Relaxed surfaces of Bi2Mg4O9 (P-3c1)

Miller indices refer to the conventional cell with roughly a = 5.4 Å, c = 14.4 Å. A slab's termination, or an adsorbate's site, needn't be the most stable one. Unless it was free, the lattice is the bulk crystal's, which may come from another functional.

A (0001) slab (4 Bi, 8 Mg and 18 O atoms), relaxed in r2SCAN:
30
Lattice="5.2873 0 0 -2.6437 4.5789 0 0 0 28.2153" pbc="T T F"
Mg 0 3.053 7.817
O 1.813 0.136 8.143
O 4.263 1.502 8.143
O 1.855 2.941 8.143
Bi 0 0 9.019
Mg 2.644 1.526 9.466
O 3.698 0 10.536
O 0.795 1.376 10.536
O -1.849 3.203 10.536
Mg 0 3.053 11.469
Bi 0 0 12.097
O -0.814 1.692 12.92
O 1.585 3.028 12.92
O -0.771 4.438 12.92
Mg 2.644 1.526 13.856
Mg 0 3.053 14.36
O 3.415 0.141 15.295
O 1.058 1.551 15.295
O 3.458 2.887 15.295
Bi 0 0 16.119
Mg 2.644 1.526 16.746
O 1.589 0 17.68
O -0.794 1.376 17.68
O 1.849 3.203 17.68
Mg 0 3.053 18.749
Bi 0 0 19.197
O 0.788 1.638 20.073
O -1.619 3.077 20.073
O 0.831 4.443 20.073
Mg 2.644 1.526 20.399

A (10-10) slab (12 Bi, 24 Mg and 54 O atoms), relaxed in r2SCAN:
90
Lattice="5.2873 0 0 0 14.2286 0 0 0 27.0097" pbc="T T F"
O 3.611 5.947 7.242
O 1.676 13.061 7.242
O 4.05 1.303 7.329
O 1.238 8.417 7.329
O 1.948 3.443 7.562
Mg 5.249 6.894 7.648
O 3.339 10.557 7.562
Mg 0.038 14.008 7.648
Mg 0.146 2.714 7.692
Mg 5.141 9.828 7.692
O 0.906 1.167 8.808
Bi 2.741 5.084 8.825
O 4.382 8.281 8.808
Bi 2.546 12.198 8.825
Bi 2.804 1.966 8.871
Bi 2.483 9.08 8.871
O 4.314 3.572 8.993
O 0.973 10.686 8.993
O 0.853 5.904 9.064
O 4.435 13.019 9.064
O 1.937 3.549 10.235
O 3.35 10.663 10.235
Mg 0.052 0.219 10.509
Mg 0.088 4.468 10.483
O 3.721 5.912 10.467
Mg 5.235 7.333 10.509
Mg 5.199 11.583 10.483
O 1.567 13.026 10.467
O 3.536 1.181 10.612
O 1.751 8.295 10.612
O 0.829 5.928 11.826
O 4.459 13.043 11.826
O 1.098 1.197 11.942
Mg 2.671 2.681 11.946
O 4.189 8.311 11.942
Mg 2.617 9.795 11.946
Mg 2.646 6.854 11.963
Mg 2.642 13.968 11.963
O 4.537 3.557 12.145
O 0.751 10.671 12.145
O 3.431 1.186 13.357
O 1.856 8.301 13.357
Bi 0.018 2.004 13.488
O 1.596 3.557 13.505
Bi 0.018 5.11 13.522
Bi 5.269 9.119 13.488
O 3.691 10.671 13.505
Bi 5.269 12.224 13.522
O 3.431 5.928 13.653
O 1.856 13.042 13.653
O 4.537 3.558 14.864
O 0.751 10.672 14.864
Mg 2.646 0.26 15.046
Mg 2.642 7.375 15.046
Mg 2.671 4.434 15.063
O 1.098 5.917 15.068
Mg 2.617 11.548 15.063
O 4.189 13.032 15.068
O 0.829 1.186 15.184
O 4.459 8.3 15.184
O 3.536 5.934 16.398
O 1.751 13.048 16.398
O 3.721 1.202 16.543
Mg 0.088 2.646 16.527
Mg 0.052 6.896 16.501
O 1.567 8.317 16.543
Mg 5.199 9.76 16.527
Mg 5.235 14.01 16.501
O 1.937 3.565 16.775
O 3.35 10.679 16.775
O 0.853 1.21 17.946
O 4.435 8.324 17.946
O 4.314 3.542 18.017
O 0.973 10.657 18.017
Bi 2.804 5.148 18.138
Bi 2.483 12.262 18.138
Bi 2.741 2.03 18.185
O 0.906 5.947 18.202
Bi 2.546 9.144 18.185
O 4.382 13.062 18.202
Mg 0.146 4.401 19.318
Mg 5.141 11.515 19.318
Mg 5.249 0.221 19.362
O 1.948 3.671 19.448
Mg 0.038 7.335 19.362
O 3.339 10.786 19.448
O 4.05 5.811 19.681
O 1.238 12.926 19.681
O 3.611 1.168 19.768
O 1.676 8.282 19.768

A (10-14) slab (16 Bi, 32 Mg and 72 O atoms), relaxed in r2SCAN:
120
Lattice="5.2873 0 0 0 23.1931 0 0 0 25.7301" pbc="T T F"
O 1.568 2.826 7.285
O 3.79 14.291 7.253
O 1.551 18.344 7.3
O 0.815 5.549 7.978
O 0.786 13.086 8.041
O 4.54 1.534 8.121
O 4.557 9.424 8.101
O 4.428 17.156 8.142
O 0.643 21.043 8.238
Mg 0.087 3.6 8.391
Bi 0.06 7.483 8.405
Mg 5.158 15.301 8.365
Bi 0.023 19.022 8.425
Mg 5.251 11.403 8.585
Mg 0.023 22.938 8.609
Bi 2.669 2.005 8.712
Bi 2.613 13.62 8.688
Mg 2.608 17.541 8.823
Mg 2.547 5.834 9.033
O 1.883 0.122 9.145
O 1.975 7.888 9.057
Mg 2.806 9.737 9.113
O 3.401 11.683 9.137
O 1.788 15.63 9.142
Mg 2.453 21.294 9.102
O 3.493 4.05 9.166
O 3.426 19.565 9.151
O 4.239 6.782 10.003
O 1.117 10.617 10.015
O 4.189 14.536 10.04
O 1.093 2.96 10.084
O 1.03 18.452 10.13
O 4.133 22.308 10.089
O 1.847 13.459 10.82
O 3.426 1.876 10.877
O 1.839 5.72 10.921
O 3.445 17.334 10.901
O 3.45 9.538 10.983
O 1.857 21.181 11.024
Mg 2.606 0.014 11.243
Mg 2.688 7.653 11.214
Mg 2.673 11.65 11.208
Bi 2.641 15.482 11.223
Mg 2.602 19.208 11.217
Bi 2.648 3.843 11.281
Mg 0.007 13.919 11.648
Mg 5.278 2.291 11.686
Mg 0.002 6.163 11.73
Bi 0.052 9.952 11.666
Mg 5.281 17.761 11.738
Bi 5.225 21.505 11.654
O 0.722 0.39 12.007
O 4.511 4.282 12.012
O 0.851 8.095 12.001
O 4.561 11.969 11.981
O 0.775 15.872 11.992
O 4.407 19.706 12.093
O 3.727 7.067 12.842
O 1.615 10.906 12.837
O 3.712 14.743 12.828
O 1.56 3.159 12.888
O 1.575 18.676 12.902
O 3.672 22.514 12.893
O 0.881 13.714 13.637
O 4.436 2.131 13.729
O 0.776 5.944 13.719
O 4.565 9.836 13.723
O 4.512 17.547 13.739
O 0.726 21.451 13.749
Mg 5.285 4.063 14
Mg 0.009 7.935 14.045
Mg 0.006 15.658 13.992
Bi 5.235 0.274 14.064
Bi 0.063 11.914 14.076
Mg 5.28 19.5 14.082
Bi 2.639 6.383 14.449
Mg 2.599 2.573 14.516
Mg 2.681 10.212 14.488
Mg 2.686 14.211 14.513
Bi 2.646 17.937 14.507
Mg 2.615 21.769 14.522
O 1.838 0.688 14.747
O 3.431 12.238 14.706
O 3.448 4.506 14.809
O 1.842 16.085 14.829
O 1.861 8.35 14.854
O 3.44 19.961 14.91
O 4.194 7.266 15.646
O 1.154 11.112 15.641
O 4.258 14.967 15.6
O 1.048 3.445 15.727
O 1.098 18.883 15.69
O 4.17 22.802 15.715
Mg 2.482 0.489 16.618
O 1.794 6.176 16.564
O 3.405 10.104 16.585
Mg 2.835 12.125 16.628
O 1.861 13.854 16.58
O 3.499 17.789 16.588
O 1.886 21.736 16.593
O 3.313 2.338 16.673
Mg 2.74 4.392 16.697
Mg 2.679 15.878 16.907
Bi 2.618 8.221 17.018
Bi 2.674 19.799 17.042
Mg 5.264 10.481 17.121
Mg 0.036 22.017 17.145
Bi 5.228 2.743 17.325
Mg 5.2 6.626 17.339
Bi 5.264 14.398 17.306
Mg 0.129 18.118 17.366
O 4.645 12.376 17.492
O 0.73 0.802 17.63
O 0.748 8.692 17.61
O 0.86 16.263 17.588
O 4.501 20.334 17.689
O 4.473 4.677 17.752
O 3.72 7.401 18.445
O 3.737 15.075 18.43
O 1.497 19.128 18.477

A (10-13) slab (16 Bi, 32 Mg and 72 O atoms), relaxed in r2SCAN:
120
Lattice="5.2873 0 0 2.6437 19.7776 0 0 0 28.4363" pbc="T T F"
O 3.69 1.683 6.951
O 3.742 15.437 7.372
O 4.579 18.231 7.655
Bi 2.672 0.322 7.97
Mg 5.151 2.568 8.118
O 6.063 14.286 8.379
Mg 5.246 16.293 8.362
O 0.767 0.844 8.454
O 3.738 7.908 8.471
Mg 2.832 18.579 8.694
Bi 2.649 14.835 8.905
O 1.162 3.843 8.958
O 4.641 10.722 9.012
Mg 5.274 12.61 9.136
O 7.108 16.897 9.052
O 6.208 6.901 9.429
Bi 5.248 8.742 9.453
O 3.419 13.054 9.632
O 6.422 19.573 9.573
O 4.154 2.612 9.775
Mg 2.837 11.059 9.85
Mg 5.353 5.301 10.014
Mg 2.675 7.412 10.068
O 4.206 15.977 10.131
O 1.815 9.399 10.199
Bi 2.456 3.428 10.526
Mg 5.207 0.995 10.59
O 3.393 5.411 10.592
O 3.479 18.802 10.577
O 6.444 12.213 10.699
O 7.143 15.022 11.068
O 1.735 1.615 11.239
Bi 2.635 17.007 11.207
O 4.249 8.365 11.255
Mg 5.269 19.388 11.353
O 1.006 4.561 11.681
Mg 2.678 13.244 11.716
O 3.443 11.203 11.771
Mg 5.294 15.54 11.827
O 6.061 17.564 11.858
O 1.833 7.398 12.205
Mg 2.681 9.311 12.228
O 4.168 0.681 12.265
Bi 5.355 11.633 12.356
O 4.549 13.718 12.423
O 3.378 3.569 12.587
Bi 2.637 5.625 12.769
Mg 5.285 7.964 12.95
O 3.711 16.57 12.887
O 6.171 9.907 13.069
Mg 2.602 1.776 13.264
O 4.488 19.488 13.291
Mg 5.25 4.096 13.402
O 4.52 6.101 13.426
O 6.897 12.789 13.443
O 6.126 15.672 13.827
Mg 5.278 17.641 13.831
Bi 5.254 0.207 13.954
O 0.732 2.261 14.005
O 3.719 9.009 13.995
O 1.568 5.104 14.441
O 4.556 11.851 14.431
Bi 5.321 13.905 14.482
Mg 2.653 16.249 14.605
O 7.092 18.218 14.609
O 3.678 1.323 14.993
O 6.054 8.011 15.01
Mg 5.325 10.016 15.035
O 3.443 14.402 15.145
Mg 2.686 12.336 15.172
O 4.403 4.205 15.367
Mg 5.29 6.148 15.487
O 4.22 17.32 15.549
Bi 2.65 8.487 15.667
O 1.909 10.543 15.849
O 0.738 0.394 16.013
Bi 5.219 2.48 16.081
Mg 2.606 4.802 16.208
O 3.454 6.714 16.232
O 6.407 13.432 16.171
O 7.157 16.326 16.579
Mg 2.637 18.35 16.609
Mg 2.609 0.868 16.72
O 1.845 2.91 16.665
O 4.282 9.552 16.756
Mg 2.662 14.502 17.083
O 1.038 5.747 17.181
O 3.553 12.497 17.197
Bi 5.296 16.883 17.229
O 6.075 18.867 17.369
O 4.131 1.9 17.737
O 1.895 8.701 17.845
Mg 5.368 13.118 17.846
Bi 2.831 10.684 17.91
O 4.452 15.088 17.859
O 3.472 4.713 18.237
O 3.725 17.913 18.306
Mg 2.613 6.7 18.368
Mg 5.222 8.812 18.422
Mg 2.45 3.054 18.587
O 6.421 11.5 18.662
O 1.869 1.058 18.804
O 6.796 14.317 18.864
Bi 5.327 5.37 18.983
O 4.366 7.211 19.007
Mg 5.3 1.503 19.301
O 0.646 3.39 19.424
O 6.11 16.993 19.385
O 4.126 10.27 19.478
Bi 5.282 19.055 19.531
Mg 5.099 15.311 19.742
O 1.549 6.204 19.965
O 4.52 13.268 19.982
Mg 2.685 17.597 20.074
O 7.155 19.604 20.057
Mg 5.423 11.544 20.318
Bi 2.615 13.79 20.467
O 3.352 15.659 20.782
O 4.189 18.453 21.064
O 6.885 12.429 21.485
